Relaxed structures: I4/mmm In(101) on Fm-3m Ac(100)

5 cells of In(101) on 3 of Ac(100), with [1-3-1] along [001]; the film is strained by +2.2% and −1.4% in the plane and −0.4% along its normal. The learned potential PET-MAD placed the film on the substrate, for up to three pairs of terminations. DFT then relaxed up to 6 Å on each side of the interface, with the rest of the substrate held and the rest of the film rigid, and the same atoms of each slab alone.

The interface (Ac15In25), relaxed in r2SCAN+rVV10:
40
Lattice="4.0002 4.0002 0 -8.0005 4.0002 0 0 0 38.4" pbc="T T F"
Ac -0.003 0.007 7.273
Ac -4.003 4.007 7.273
Ac -0.002 4.007 7.273
Ac -1.999 2.006 9.879
Ac 2.001 2.006 9.879
Ac -1.999 6.006 9.879
Ac 0 0 12.563
Ac -4 4 12.563
Ac 0 4 12.563
Ac -1.966 1.993 15.3
Ac 1.995 2.01 15.334
Ac -2.008 6.005 15.27
Ac -3.963 7.959 18.105
Ac -3.964 3.993 18.193
Ac 0.026 4.05 18.199
In -5.991 5.861 20.239
In -2.044 2.281 20.406
In -1.924 5.883 20.526
In 3.756 4.1 21.554
In 0.436 3.877 21.824
In -4.176 4.157 22.045
In -1.961 2.405 23.57
In -1.12 5.674 23.613
In 1.215 1.646 23.796
In -3.936 6.557 24.052
In -1.15 2.372 26.497
In 2.05 3.172 26.497
In -6.75 3.972 26.497
In -3.55 4.772 26.497
In -0.35 5.572 26.497
In -0.593 0.491 29.114
In -2.993 2.891 29.114
In 0.207 3.691 29.114
In -5.393 5.291 29.114
In -2.193 6.091 29.114
In 0.768 1.83 31.812
In -4.832 3.43 31.812
In -1.632 4.23 31.812
In 1.568 5.03 31.812
In -4.032 6.63 31.812

The strained slab of I4/mmm In(101) alone (In25), relaxed in r2SCAN+rVV10:
25
Lattice="4.0002 4.0002 0 -8.0005 4.0002 0 0 0 24" pbc="T T F"
In -0.218 0.302 6.62
In -2.618 2.701 6.622
In 0.582 3.502 6.621
In -5.018 5.101 6.62
In -1.818 5.902 6.621
In 1.214 1.752 9.309
In -4.386 3.352 9.31
In -1.186 4.152 9.31
In 2.014 4.952 9.31
In -3.586 6.552 9.309
In -0.704 2.352 11.988
In 2.496 3.152 11.988
In -6.304 3.952 11.988
In -3.104 4.752 11.988
In 0.096 5.552 11.988
In -0.146 0.47 14.604
In -2.547 2.87 14.604
In 0.654 3.67 14.604
In -4.947 5.271 14.604
In -1.746 6.071 14.604
In -1.986 1.009 17.302
In 1.214 1.809 17.302
In -4.386 3.409 17.302
In -1.186 4.209 17.302
In -3.586 6.609 17.302
